Relaxed structures from a DFT study of Si at the coincidence interface of Al(111) with Ti-terminated TiN(111)

They can include metastable forms and reference structures, such as a clean host or a free molecule. Learned potentials proposed many of the starting structures, and made any amorphous part.

A slab (Al76N36SiTi48, net moment 7.2 μB), relaxed in r2SCAN with the first 37 atoms held:
161
Lattice="9.8873 2.4465 0 -7.0623 7.3394 0 0 0 34.39" pbc="T T F"
N 0.51 1.651 12.613
N 8.289 2.085 12.632
N -2.309 2.472 12.582
N 5.453 2.889 12.619
N 2.589 3.69 12.619
N -0.232 4.516 12.582
N -3.04 5.293 12.582
N 4.727 5.708 12.613
N -5.85 6.095 12.632
N 1.868 6.548 12.632
N -0.93 7.368 12.613
N -3.735 8.148 12.619
Ti 4.965 1.277 13.782
Ti 2.176 2.038 13.782
Ti -0.648 2.907 13.762
Ti 7.121 3.331 13.797
Ti -3.494 3.637 13.762
Ti 4.229 4.073 13.782
Ti 1.372 4.914 13.797
Ti -1.438 5.737 13.762
Ti -4.186 6.482 13.797
Ti 3.514 6.868 13.76
Ti -6.95 7.361 13.76
Ti 0.68 7.838 13.76
Al 3.79 2.463 16.039
Al 6.525 2.105 16.068
Al -1.913 2.465 16.087
Al 0.879 2.618 16.066
Al -0.423 4.862 16.087
Al 5.38 4.905 16.066
Al -3.244 4.954 16.087
Al 2.732 5.011 16.068
Al -1.952 7.204 16.066
Al -4.95 7.612 16.068
Al 9.144 2.447 16.217
Al 1.126 7.108 16.217
Al 3.923 7.62 16.217
Ti 0.024 0.018 6.502
Ti 4.966 1.243 6.5
Ti 2.143 2.056 6.5
Ti -0.682 2.872 6.501
Ti 7.084 3.281 6.501
Ti -3.509 3.687 6.501
Ti 4.259 4.095 6.5
Ti 1.436 4.91 6.501
Ti -1.39 5.728 6.501
Ti -4.214 6.543 6.501
Ti 3.554 6.948 6.502
Ti 0.728 7.766 6.502
N 1.673 0.423 7.645
N -1.152 1.24 7.643
N 6.616 1.651 7.645
N 3.79 2.463 7.647
N 0.966 3.279 7.644
N -1.86 4.095 7.641
N 5.908 4.502 7.644
N -4.687 4.908 7.643
N 3.081 5.317 7.645
N 0.258 6.135 7.643
N -2.567 6.949 7.644
N 2.377 8.172 7.644
Ti 3.319 0.832 8.865
Ti 0.497 1.647 8.862
Ti 8.266 2.057 8.863
Ti -2.329 2.462 8.86
Ti 5.438 2.871 8.864
Ti 2.612 3.687 8.865
Ti -0.212 4.505 8.86
Ti -3.04 5.317 8.86
Ti 4.729 5.723 8.862
Ti -5.863 6.13 8.863
Ti 1.904 6.543 8.864
Ti -0.919 7.359 8.862
N 0.029 0.014 10.134
N 4.968 1.245 10.135
N 2.145 2.052 10.135
N -0.679 2.871 10.124
N 7.09 3.282 10.13
N -3.511 3.683 10.124
N 4.256 4.093 10.135
N 1.431 4.912 10.131
N -1.391 5.729 10.124
N -4.214 6.536 10.131
N 3.549 6.945 10.134
N 0.729 7.77 10.134
Ti -1.146 1.236 11.402
Ti 6.62 1.66 11.4
Ti 3.79 2.462 11.402
Ti 0.968 3.274 11.398
Ti -1.86 4.094 11.385
Ti 5.903 4.5 11.397
Ti -4.692 4.904 11.402
Ti 3.07 5.315 11.4
Ti 0.258 6.141 11.403
Ti -2.565 6.953 11.397
Ti -5.383 7.753 11.4
Ti 2.377 8.171 11.406
Al 5.179 1.637 18.416
Al -0.471 1.654 18.431
Al 2.368 1.673 18.415
Al -1.864 4.097 18.416
Al 0.989 4.1 18.404
Al 3.807 4.094 18.419
Al 6.6 4.074 18.414
Al -0.444 6.531 18.423
Al -3.294 6.561 18.402
Al 5.206 6.558 18.429
Al 2.425 6.539 18.484
Al -6.116 6.59 18.484
Al 0.932 8.957 18.484
Al 0.948 0.856 20.749
Al -0.456 3.296 20.717
Al 2.369 3.292 20.732
Al 5.191 3.281 20.73
Al 8.007 3.289 20.735
Al -4.69 5.734 20.728
Al -1.879 5.732 20.712
Al 0.952 5.726 20.734
Al 6.606 5.727 20.706
Al -3.292 8.187 20.729
Al -0.478 8.174 20.747
Al 3.793 5.726 20.753
Al 2.369 8.179 20.759
Al -1.886 2.481 23.038
Al 0.932 2.488 23.042
Al 3.761 2.49 23.049
Al 9.417 2.487 23.046
Al -3.289 4.931 23.04
Al 5.178 4.927 23.042
Al -4.705 7.378 23.043
Al -1.883 7.377 23.047
Al 0.947 7.382 23.044
Al 6.587 2.501 23.058
Al -0.485 4.923 23.054
Al 2.352 4.931 23.052
Al 3.781 7.372 23.05
Al 2.345 1.682 25.328
Al 5.177 1.684 25.33
Al 0.922 4.12 25.339
Al 3.76 4.12 25.349
Al -6.114 6.57 25.338
Al -3.303 6.579 25.328
Al -0.476 6.556 25.344
Al 0.926 9.017 25.349
Al -0.478 1.684 25.351
Al -1.916 4.116 25.371
Al 6.588 4.147 25.367
Al 2.357 6.577 25.351
Al 5.196 6.553 25.359
Si -1.901 5.785 27.508
Al -4.666 5.746 27.635
Al 3.797 5.768 27.65
Al -3.311 8.227 27.642
Al 0.954 0.845 27.659
Al -0.523 3.342 27.652
Al 2.306 3.306 27.656
Al 5.172 3.302 27.665
Al 7.979 3.351 27.66
Al 0.982 5.763 27.665
Al -0.512 8.133 27.661
Al 2.308 8.249 27.667

A slab (Al76N36SiTi48, net moment 7.2 μB), relaxed in r2SCAN with the first 37 atoms held:
161
Lattice="9.8873 2.4465 0 -7.0623 7.3394 0 0 0 34.39" pbc="T T F"
N 0.51 1.651 12.613
N 8.289 2.085 12.632
N -2.309 2.472 12.582
N 5.453 2.889 12.619
N 2.589 3.69 12.619
N -0.232 4.516 12.582
N -3.04 5.293 12.582
N 4.727 5.708 12.613
N -5.85 6.095 12.632
N 1.868 6.548 12.632
N -0.93 7.368 12.613
N -3.735 8.148 12.619
Ti 4.965 1.277 13.782
Ti 2.176 2.038 13.782
Ti -0.648 2.907 13.762
Ti 7.121 3.331 13.797
Ti -3.494 3.637 13.762
Ti 4.229 4.073 13.782
Ti 1.372 4.914 13.797
Ti -1.438 5.737 13.762
Ti -4.186 6.482 13.797
Ti 3.514 6.868 13.76
Ti -6.95 7.361 13.76
Ti 0.68 7.838 13.76
Al 3.79 2.463 16.039
Al 6.525 2.105 16.068
Al -1.913 2.465 16.087
Al 0.879 2.618 16.066
Al -0.423 4.862 16.087
Al 5.38 4.905 16.066
Al -3.244 4.954 16.087
Al 2.732 5.011 16.068
Al -1.952 7.204 16.066
Al -4.95 7.612 16.068
Al 9.144 2.447 16.217
Al 1.126 7.108 16.217
Al 3.923 7.62 16.217
Ti 0.024 0.018 6.502
Ti 4.966 1.243 6.5
Ti 2.142 2.056 6.5
Ti -0.683 2.871 6.501
Ti 7.083 3.28 6.501
Ti -3.51 3.687 6.501
Ti 4.258 4.094 6.5
Ti 1.435 4.91 6.501
Ti -1.39 5.728 6.501
Ti -4.214 6.543 6.502
Ti 3.553 6.948 6.502
Ti 0.728 7.766 6.502
N 1.672 0.423 7.645
N -1.152 1.24 7.643
N 6.615 1.65 7.645
N 3.789 2.463 7.647
N 0.965 3.279 7.644
N -1.861 4.094 7.641
N 5.907 4.501 7.644
N -4.687 4.908 7.643
N 3.08 5.317 7.645
N 0.257 6.135 7.643
N -2.567 6.949 7.644
N 2.377 8.172 7.644
Ti 3.318 0.832 8.865
Ti 0.497 1.647 8.862
Ti 8.265 2.056 8.863
Ti -2.329 2.462 8.86
Ti 5.438 2.871 8.865
Ti 2.612 3.687 8.865
Ti -0.213 4.505 8.86
Ti -3.04 5.316 8.86
Ti 4.729 5.723 8.862
Ti -5.864 6.13 8.864
Ti 1.904 6.543 8.864
Ti -0.92 7.359 8.862
N 0.029 0.014 10.134
N 4.968 1.244 10.135
N 2.145 2.052 10.135
N -0.679 2.871 10.125
N 7.089 3.282 10.13
N -3.511 3.683 10.124
N 4.256 4.093 10.135
N 1.431 4.912 10.131
N -1.392 5.729 10.125
N -4.214 6.535 10.131
N 3.549 6.945 10.134
N 0.729 7.77 10.134
Ti -1.146 1.236 11.402
Ti 6.62 1.66 11.4
Ti 3.79 2.463 11.402
Ti 0.968 3.274 11.397
Ti -1.861 4.094 11.385
Ti 5.903 4.5 11.397
Ti -4.693 4.904 11.402
Ti 3.07 5.315 11.4
Ti 0.258 6.141 11.402
Ti -2.565 6.953 11.397
Ti -5.384 7.752 11.4
Ti 2.377 8.171 11.406
Al -0.46 1.649 18.431
Al 5.184 1.64 18.421
Al 2.373 1.677 18.418
Al -1.859 4.096 18.418
Al 0.994 4.101 18.408
Al 3.81 4.095 18.422
Al 6.606 4.078 18.412
Al -0.437 6.526 18.43
Al -3.287 6.563 18.401
Al 5.212 6.559 18.428
Al 2.427 6.537 18.482
Al -6.109 6.593 18.483
Al 0.935 8.957 18.485
Al -0.452 3.297 20.711
Al 2.376 3.297 20.744
Al 5.193 3.286 20.735
Al 8.018 3.291 20.73
Al -4.677 5.74 20.722
Al -1.874 5.735 20.71
Al 0.955 5.733 20.741
Al 6.615 5.735 20.719
Al -3.284 8.189 20.73
Al 0.959 0.857 20.755
Al 3.799 5.729 20.752
Al -0.47 8.174 20.752
Al 2.373 8.182 20.762
Al -1.882 2.493 23.039
Al 0.946 2.49 23.043
Al 3.768 2.484 23.047
Al 6.598 2.491 23.045
Al -0.463 4.938 23.038
Al 5.19 4.937 23.049
Al -4.692 7.38 23.049
Al -1.881 7.372 23.049
Al 0.948 7.378 23.048
Al 3.783 7.385 23.042
Al 9.427 2.51 23.057
Al -3.275 4.942 23.053
Al 2.349 4.922 23.057
Al 2.359 1.671 25.333
Al 5.178 1.666 25.321
Al 3.763 4.125 25.335
Al 6.592 4.131 25.335
Al -6.116 6.583 25.332
Si -3.286 6.562 25.317
Al -0.474 6.568 25.333
Al 2.362 6.566 25.337
Al 5.203 6.594 25.337
Al 0.953 9.032 25.329
Al -0.473 1.721 25.363
Al -1.865 4.129 25.355
Al 0.921 4.116 25.366
Al 0.932 0.903 27.639
Al 2.341 3.311 27.641
Al 8.003 3.319 27.642
Al -4.736 5.815 27.625
Al -1.893 5.76 27.62
Al 0.934 5.754 27.647
Al 6.606 5.77 27.637
Al -3.285 8.175 27.611
Al 5.149 3.302 27.651
Al 3.813 5.779 27.652
Al -0.475 8.224 27.658
Al 2.339 8.177 27.662

A slab (Al76N36SiTi48, net moment 7.2 μB), relaxed in r2SCAN with the first 37 atoms held:
161
Lattice="9.8873 2.4465 0 -7.0623 7.3394 0 0 0 34.39" pbc="T T F"
N 0.51 1.651 12.613
N 8.289 2.085 12.632
N -2.309 2.472 12.582
N 5.453 2.889 12.619
N 2.589 3.69 12.619
N -0.232 4.516 12.582
N -3.04 5.293 12.582
N 4.727 5.708 12.613
N -5.85 6.095 12.632
N 1.868 6.548 12.632
N -0.93 7.368 12.613
N -3.735 8.148 12.619
Ti 4.965 1.277 13.782
Ti 2.176 2.038 13.782
Ti -0.648 2.907 13.762
Ti 7.121 3.331 13.797
Ti -3.494 3.637 13.762
Ti 4.229 4.073 13.782
Ti 1.372 4.914 13.797
Ti -1.438 5.737 13.762
Ti -4.186 6.482 13.797
Ti 3.514 6.868 13.76
Ti -6.95 7.361 13.76
Ti 0.68 7.838 13.76
Al 3.79 2.463 16.039
Al 6.525 2.105 16.068
Al -1.913 2.465 16.087
Al 0.879 2.618 16.066
Al -0.423 4.862 16.087
Al 5.38 4.905 16.066
Al -3.244 4.954 16.087
Al 2.732 5.011 16.068
Al -1.952 7.204 16.066
Al -4.95 7.612 16.068
Al 9.144 2.447 16.217
Al 1.126 7.108 16.217
Al 3.923 7.62 16.217
Ti 0.024 0.018 6.502
Ti 4.966 1.243 6.5
Ti 2.143 2.056 6.5
Ti -0.682 2.872 6.501
Ti 7.084 3.28 6.501
Ti -3.509 3.687 6.501
Ti 4.259 4.094 6.5
Ti 1.436 4.91 6.501
Ti -1.39 5.728 6.501
Ti -4.214 6.543 6.501
Ti 3.553 6.949 6.502
Ti 0.728 7.766 6.502
N 1.673 0.423 7.645
N -1.152 1.24 7.643
N 6.616 1.651 7.645
N 3.79 2.464 7.647
N 0.965 3.279 7.644
N -1.86 4.095 7.641
N 5.908 4.502 7.644
N -4.687 4.908 7.643
N 3.081 5.317 7.645
N 0.258 6.135 7.643
N -2.567 6.949 7.644
N 2.377 8.172 7.644
Ti 3.319 0.832 8.865
Ti 0.497 1.647 8.862
Ti 8.265 2.056 8.863
Ti -2.329 2.462 8.86
Ti 5.438 2.871 8.865
Ti 2.612 3.687 8.864
Ti -0.212 4.505 8.86
Ti -3.04 5.317 8.86
Ti 4.729 5.723 8.862
Ti -5.863 6.13 8.863
Ti 1.904 6.543 8.863
Ti -0.919 7.359 8.862
N 0.029 0.014 10.134
N 4.968 1.244 10.135
N 2.145 2.053 10.135
N -0.679 2.871 10.124
N 7.09 3.282 10.13
N -3.511 3.683 10.124
N 4.256 4.093 10.135
N 1.431 4.912 10.131
N -1.391 5.729 10.125
N -4.214 6.536 10.131
N 3.549 6.945 10.134
N 0.729 7.77 10.134
Ti -1.146 1.236 11.402
Ti 6.62 1.66 11.4
Ti 3.79 2.463 11.402
Ti 0.968 3.274 11.397
Ti -1.861 4.093 11.385
Ti 5.903 4.5 11.397
Ti -4.692 4.904 11.402
Ti 3.07 5.315 11.4
Ti 0.258 6.141 11.402
Ti -2.565 6.953 11.397
Ti -5.383 7.752 11.4
Ti 2.377 8.171 11.406
Al -0.463 1.647 18.429
Al 5.184 1.637 18.42
Al 2.371 1.674 18.415
Al -1.863 4.095 18.418
Al 0.99 4.1 18.407
Al 3.808 4.092 18.422
Al 6.604 4.075 18.413
Al -0.438 6.523 18.428
Al -3.287 6.561 18.404
Al 5.211 6.556 18.426
Al 2.425 6.534 18.481
Al -6.109 6.59 18.483
Al 0.932 8.952 18.483
Al 0.954 0.855 20.75
Al -0.452 3.291 20.71
Al 2.37 3.293 20.736
Al 5.189 3.282 20.733
Al 8.013 3.286 20.73
Al -4.685 5.736 20.731
Al -1.878 5.73 20.716
Al 0.952 5.728 20.74
Al 3.793 5.724 20.75
Al 6.612 5.727 20.714
Al -3.29 8.186 20.727
Al -0.471 8.172 20.75
Al 2.367 8.177 20.762
Al -1.881 2.489 23.036
Al 0.945 2.482 23.046
Al 3.758 2.474 23.044
Al 6.59 2.489 23.044
Al -3.286 4.927 23.048
Al -0.468 4.932 23.036
Al 5.185 4.927 23.044
Al -4.703 7.377 23.045
Al -1.884 7.373 23.042
Al 0.942 7.37 23.046
Al 3.778 7.373 23.041
Al 9.417 2.502 23.051
Al 2.344 4.918 23.051
Si 2.351 1.664 25.3
Al 5.163 1.667 25.318
Al 3.748 4.099 25.326
Al 6.593 4.125 25.335
Al -6.13 6.581 25.329
Al -3.305 6.561 25.322
Al -0.472 6.562 25.339
Al 2.358 6.558 25.339
Al 5.187 6.561 25.339
Al 0.939 9.02 25.332
Al -0.465 1.714 25.356
Al -1.868 4.118 25.363
Al 0.916 4.108 25.352
Al 0.93 0.894 27.603
Al 2.327 3.28 27.597
Al 5.137 3.282 27.644
Al 7.998 3.312 27.644
Al -1.892 5.749 27.65
Al 0.936 5.737 27.648
Al -4.767 5.795 27.645
Al 6.607 5.753 27.649
Al -3.312 8.182 27.606
Al 3.802 5.748 27.653
Al -0.493 8.212 27.66
Al 2.32 8.17 27.666

A slab (Al76N36SiTi48, net moment 7.2 μB), relaxed in r2SCAN with the first 37 atoms held:
161
Lattice="9.8873 2.4465 0 -7.0623 7.3394 0 0 0 34.39" pbc="T T F"
N 0.51 1.651 12.613
N 8.289 2.085 12.632
N -2.309 2.472 12.582
N 5.453 2.889 12.619
N 2.589 3.69 12.619
N -0.232 4.516 12.582
N -3.04 5.293 12.582
N 4.727 5.708 12.613
N -5.85 6.095 12.632
N 1.868 6.548 12.632
N -0.93 7.368 12.613
N -3.735 8.148 12.619
Ti 4.965 1.277 13.782
Ti 2.176 2.038 13.782
Ti -0.648 2.907 13.762
Ti 7.121 3.331 13.797
Ti -3.494 3.637 13.762
Ti 4.229 4.073 13.782
Ti 1.372 4.914 13.797
Ti -1.438 5.737 13.762
Ti -4.186 6.482 13.797
Ti 3.514 6.868 13.76
Ti -6.95 7.361 13.76
Ti 0.68 7.838 13.76
Al 3.79 2.463 16.039
Al 6.525 2.105 16.068
Al -1.913 2.465 16.087
Al 0.879 2.618 16.066
Al -0.423 4.862 16.087
Al 5.38 4.905 16.066
Al -3.244 4.954 16.087
Al 2.732 5.011 16.068
Al -1.952 7.204 16.066
Al -4.95 7.612 16.068
Al 9.144 2.447 16.217
Al 1.126 7.108 16.217
Al 3.923 7.62 16.217
Ti 0.024 0.018 6.503
Ti 4.966 1.243 6.5
Ti 2.143 2.056 6.5
Ti -0.683 2.871 6.502
Ti 7.084 3.28 6.502
Ti -3.51 3.687 6.502
Ti 4.258 4.094 6.5
Ti 1.436 4.91 6.502
Ti -1.39 5.728 6.501
Ti -4.214 6.543 6.502
Ti 3.554 6.949 6.503
Ti 0.728 7.766 6.503
N 1.672 0.423 7.646
N -1.152 1.24 7.643
N 6.615 1.65 7.646
N 3.789 2.463 7.647
N 0.965 3.279 7.645
N -1.861 4.094 7.642
N 5.907 4.502 7.645
N -4.687 4.908 7.644
N 3.08 5.317 7.646
N 0.258 6.135 7.643
N -2.567 6.949 7.645
N 2.377 8.172 7.644
Ti 3.318 0.832 8.865
Ti 0.497 1.647 8.862
Ti 8.265 2.056 8.864
Ti -2.329 2.462 8.861
Ti 5.438 2.871 8.865
Ti 2.612 3.687 8.865
Ti -0.212 4.505 8.861
Ti -3.04 5.317 8.861
Ti 4.729 5.723 8.863
Ti -5.863 6.13 8.864
Ti 1.904 6.543 8.864
Ti -0.92 7.359 8.863
N 0.029 0.014 10.134
N 4.968 1.244 10.135
N 2.145 2.052 10.136
N -0.679 2.871 10.125
N 7.089 3.282 10.131
N -3.511 3.683 10.125
N 4.256 4.093 10.135
N 1.431 4.912 10.131
N -1.391 5.729 10.125
N -4.214 6.536 10.131
N 3.549 6.945 10.134
N 0.729 7.77 10.134
Ti -1.146 1.236 11.402
Ti 6.62 1.66 11.4
Ti 3.79 2.463 11.402
Ti 0.968 3.274 11.397
Ti -1.861 4.094 11.385
Ti 5.903 4.5 11.397
Ti -4.693 4.904 11.402
Ti 3.07 5.315 11.401
Ti 0.258 6.141 11.402
Ti -2.565 6.952 11.397
Ti -5.384 7.752 11.401
Ti 2.377 8.171 11.407
Al -0.464 1.649 18.43
Al 5.18 1.639 18.418
Al 2.371 1.675 18.418
Al -1.864 4.098 18.416
Al 0.988 4.1 18.41
Al 3.806 4.092 18.423
Al 6.6 4.079 18.413
Al -0.442 6.528 18.429
Al -3.289 6.563 18.403
Al 5.208 6.559 18.43
Al 2.422 6.538 18.484
Al -6.112 6.591 18.484
Al 0.931 8.957 18.482
Al -0.46 3.295 20.709
Al 2.366 3.296 20.744
Al 5.187 3.286 20.733
Al 8.008 3.29 20.732
Al -4.685 5.737 20.73
Al -1.879 5.732 20.713
Al 0.949 5.729 20.74
Al 6.612 5.733 20.713
Al -3.293 8.188 20.734
Al -0.476 8.173 20.749
Al 0.946 0.858 20.758
Al 3.791 5.728 20.753
Al 2.364 8.182 20.761
Al -1.889 2.494 23.037
Al 3.755 2.482 23.047
Al 6.588 2.493 23.044
Al -0.471 4.932 23.037
Al 5.177 4.935 23.042
Al -4.707 7.378 23.048
Al -1.885 7.38 23.039
Al 0.946 7.374 23.045
Al 3.776 7.382 23.043
Al 0.928 2.493 23.052
Al 9.412 2.509 23.063
Al -3.279 4.931 23.051
Al 2.339 4.921 23.06
Al 2.336 1.678 25.34
Al 5.172 1.681 25.327
Si -1.875 4.131 25.297
Al 3.744 4.119 25.334
Al 6.585 4.139 25.327
Al -6.141 6.584 25.339
Al -3.291 6.561 25.325
Al -0.474 6.57 25.33
Al 2.361 6.561 25.34
Al 5.198 6.579 25.33
Al 0.936 9.028 25.334
Al -0.505 1.738 25.379
Al 0.88 4.12 25.376
Al 0.921 0.888 27.642
Al 2.33 3.299 27.639
Al -1.852 5.702 27.594
Al -4.73 5.791 27.641
Al 6.664 5.764 27.592
Al -3.277 8.173 27.641
Al 5.145 3.307 27.651
Al 7.994 3.308 27.651
Al 0.947 5.749 27.653
Al 3.83 5.765 27.65
Al -0.481 8.22 27.658
Al 2.335 8.165 27.665

A slab (Al77N36SiTi48, net moment 7.2 μB), relaxed in r2SCAN with the first 37 atoms held:
162
Lattice="9.8873 2.4465 0 -7.0623 7.3394 0 0 0 34.39" pbc="T T F"
N 0.51 1.651 12.613
N 8.289 2.085 12.632
N -2.309 2.472 12.582
N 5.453 2.889 12.619
N 2.589 3.69 12.619
N -0.232 4.516 12.582
N -3.04 5.293 12.582
N 4.727 5.708 12.613
N -5.85 6.095 12.632
N 1.868 6.548 12.632
N -0.93 7.368 12.613
N -3.735 8.148 12.619
Ti 4.965 1.277 13.782
Ti 2.176 2.038 13.782
Ti -0.648 2.907 13.762
Ti 7.121 3.331 13.797
Ti -3.494 3.637 13.762
Ti 4.229 4.073 13.782
Ti 1.372 4.914 13.797
Ti -1.438 5.737 13.762
Ti -4.186 6.482 13.797
Ti 3.514 6.868 13.76
Ti -6.95 7.361 13.76
Ti 0.68 7.838 13.76
Al 3.79 2.463 16.039
Al 6.525 2.105 16.068
Al -1.913 2.465 16.087
Al 0.879 2.618 16.066
Al -0.423 4.862 16.087
Al 5.38 4.905 16.066
Al -3.244 4.954 16.087
Al 2.732 5.011 16.068
Al -1.952 7.204 16.066
Al -4.95 7.612 16.068
Al 9.144 2.447 16.217
Al 1.126 7.108 16.217
Al 3.923 7.62 16.217
Ti 0.024 0.018 6.502
Ti 4.966 1.243 6.499
Ti 2.143 2.056 6.5
Ti -0.682 2.871 6.5
Ti 7.084 3.28 6.501
Ti -3.509 3.687 6.501
Ti 4.259 4.094 6.5
Ti 1.436 4.909 6.501
Ti -1.389 5.728 6.5
Ti -4.214 6.543 6.501
Ti 3.554 6.948 6.502
Ti 0.728 7.766 6.501
N 1.673 0.423 7.645
N -1.152 1.24 7.643
N 6.616 1.65 7.645
N 3.79 2.463 7.647
N 0.965 3.279 7.644
N -1.86 4.094 7.641
N 5.908 4.502 7.644
N -4.687 4.908 7.643
N 3.081 5.317 7.645
N 0.258 6.135 7.643
N -2.567 6.949 7.644
N 2.377 8.172 7.644
Ti 3.319 0.832 8.865
Ti 0.497 1.647 8.862
Ti 8.265 2.056 8.863
Ti -2.329 2.461 8.86
Ti 5.438 2.871 8.864
Ti 2.612 3.687 8.865
Ti -0.212 4.505 8.86
Ti -3.04 5.316 8.86
Ti 4.729 5.723 8.862
Ti -5.863 6.13 8.863
Ti 1.904 6.543 8.863
Ti -0.919 7.359 8.861
N 0.029 0.014 10.134
N 4.968 1.244 10.135
N 2.145 2.052 10.135
N -0.679 2.871 10.124
N 7.09 3.282 10.13
N -3.51 3.683 10.124
N 4.256 4.093 10.135
N 1.431 4.912 10.13
N -1.391 5.729 10.125
N -4.214 6.535 10.131
N 3.549 6.945 10.134
N 0.729 7.77 10.134
Ti -1.146 1.236 11.402
Ti 6.62 1.659 11.4
Ti 3.79 2.463 11.402
Ti 0.968 3.274 11.398
Ti -1.861 4.093 11.385
Ti 5.904 4.5 11.397
Ti -4.693 4.904 11.402
Ti 3.07 5.315 11.4
Ti 0.258 6.141 11.402
Ti -2.564 6.952 11.397
Ti -5.384 7.753 11.4
Ti 2.378 8.171 11.406
Al 5.173 1.638 18.42
Al -0.471 1.653 18.433
Al 2.362 1.674 18.421
Al -1.869 4.097 18.416
Al 0.979 4.104 18.411
Al 3.798 4.091 18.424
Al 6.598 4.076 18.406
Al -0.454 6.537 18.426
Al -3.302 6.565 18.401
Al 5.201 6.56 18.429
Al 2.415 6.539 18.488
Al -6.126 6.586 18.483
Al 0.92 8.959 18.489
Al 0.939 0.858 20.749
Al -0.476 3.298 20.718
Al 2.354 3.295 20.734
Al 5.18 3.285 20.729
Al 7.992 3.291 20.742
Al -4.7 5.742 20.735
Al -1.891 5.74 20.703
Al 0.937 5.736 20.735
Al 6.6 5.734 20.709
Al -3.307 8.186 20.733
Al 3.781 5.733 20.753
Al -0.487 8.176 20.761
Al 2.35 8.182 20.773
Al 0.915 2.489 23.035
Al 3.753 2.484 23.038
Al -3.322 4.933 23.04
Al -0.499 4.934 23.033
Al 2.327 4.929 23.036
Al 5.164 4.935 23.042
Al -1.903 2.501 23.055
Al 6.575 2.492 23.06
Al 9.4 2.487 23.062
Al -4.722 7.373 23.06
Al -1.9 7.384 23.054
Al 0.902 7.369 23.073
Al 3.742 7.38 23.053
Al 2.334 1.68 25.325
Al 0.913 4.111 25.329
Al 3.739 4.126 25.316
Al 5.152 6.57 25.337
Al -0.514 1.679 25.355
Al 5.16 1.682 25.356
Al -1.916 4.149 25.351
Al 6.567 4.128 25.352
Al -0.521 6.549 25.394
Al -6.16 6.581 25.37
Al -3.314 6.557 25.373
Al 2.313 6.571 25.357
Al 0.911 9.011 25.367
Al 0.918 0.941 27.645
Al -0.525 3.343 27.642
Al 2.329 3.305 27.641
Al 5.09 3.366 27.641
Al 0.892 5.694 27.639
Al 6.547 5.797 27.644
Al -3.361 8.205 27.644
Al 7.936 3.387 27.698
Al 3.711 5.744 27.654
Al -4.706 5.765 27.661
Al -0.646 8.086 27.669
Al 2.44 8.17 27.724
Si 0.843 8.973 29.428
